Relaxed point defects in BP (F-43m)

Each is one defect in a periodic cell, named by the atoms that it adds and removes. Nearby atoms may have rearranged, and its site needn't be the most stable one. Unless it was free, the lattice is the bulk crystal's, which may come from another functional.

Rh in place of one B atom (B26P27Rh, charge -2), loosely relaxed in r2SCAN:
54
Lattice="-6.8055 0 6.8055 0 6.8055 6.8055 -6.8055 6.8055 0" pbc="T T T"
B -4.567 6.807 2.274
B -6.808 9.051 2.277
P -3.412 3.395 3.4
P -5.684 5.665 3.399
P -7.947 7.93 3.4
B -2.316 6.813 4.51
B -4.544 9.069 4.546
B -6.798 11.295 4.51
B -4.547 4.53 4.553
B -6.814 6.798 4.551
B -9.083 9.065 4.553
P -5.686 3.388 5.667
P -7.953 5.661 5.672
P -3.403 5.67 5.668
P -10.228 7.926 5.669
P -5.675 7.935 5.672
P -7.944 10.207 5.668
B -6.817 4.525 6.816
B -9.089 6.795 6.818
B -4.541 6.8 6.818
B -11.369 9.052 6.816
B -6.812 9.07 6.817
B -2.313 9.106 6.812
B -4.51 11.295 6.812
B -9.065 11.35 6.814
P -7.953 3.38 7.94
P -10.236 5.659 7.938
P -5.68 5.664 7.945
P -7.949 7.931 7.945
P -3.394 7.937 7.937
P -10.216 10.202 7.937
P -5.675 10.215 7.939
P -12.501 7.928 7.987
P -7.932 12.474 7.986
B -9.073 4.543 9.074
B -6.814 6.798 9.096
B -9.083 9.068 9.087
B -4.556 9.052 9.075
B -11.351 11.333 9.087
B -6.822 11.349 9.081
B -9.063 13.594 9.078
P -7.955 5.659 10.224
P -10.233 7.922 10.193
P -5.674 7.936 10.225
P -12.496 10.186 10.197
P -7.938 10.216 10.197
P -10.201 12.479 10.193
B -6.832 9.106 11.315
B -11.313 13.586 11.315
B -9.085 11.333 11.352
P -8.167 8.161 12.311
P -12.268 12.24 12.311
P -10.217 10.201 12.494
Rh -6.814 6.799 13.331

Rh in place of one B atom (B26P27Rh, charge -1, atomic moments summing to 0.6 μB), loosely relaxed in r2SCAN:
54
Lattice="-6.8055 0 6.8055 0 6.8055 6.8055 -6.8055 6.8055 0" pbc="T T T"
B -2.322 2.327 0.019
B -4.483 4.481 0.018
B -6.809 4.551 2.267
B -9.057 6.804 2.266
B -4.551 6.81 2.269
B -6.802 9.065 2.27
P -3.403 3.404 3.407
P -5.673 5.674 3.4
P -7.937 7.939 3.4
B -6.829 2.314 4.521
B -9.075 4.538 4.544
B -11.303 6.785 4.522
B -6.805 6.806 4.545
B -2.307 6.829 4.521
B -4.536 9.076 4.545
B -6.781 11.3 4.52
B -4.538 4.542 4.551
B -9.071 9.073 4.551
P -5.68 3.407 5.668
P -7.94 5.672 5.67
P -3.401 5.683 5.67
P -10.207 7.932 5.669
P -5.67 7.941 5.67
P -7.929 10.208 5.669
B -4.545 2.264 6.799
B -6.808 4.541 6.818
B -2.258 4.545 6.8
B -9.073 6.803 6.818
B -4.537 6.811 6.819
B -6.802 9.073 6.818
P -7.944 3.404 7.942
P -10.211 5.667 7.942
P -5.671 5.674 7.949
P -7.938 7.939 7.948
P -3.398 7.947 7.941
P -10.207 10.21 7.936
P -5.666 10.21 7.942
P -12.466 7.959 7.981
P -7.945 12.466 7.975
B -9.064 4.55 9.092
B -6.805 6.807 9.098
B -9.074 9.079 9.082
B -4.546 9.064 9.091
B -11.339 11.341 9.082
P -7.934 5.677 10.234
P -10.227 7.937 10.189
P -5.676 7.937 10.235
P -12.482 10.189 10.189
P -7.931 10.232 10.189
P -10.188 12.485 10.19
P -8.164 8.178 12.358
P -12.252 12.242 12.358
P -10.208 10.21 12.489
Rh -6.81 6.802 13.325
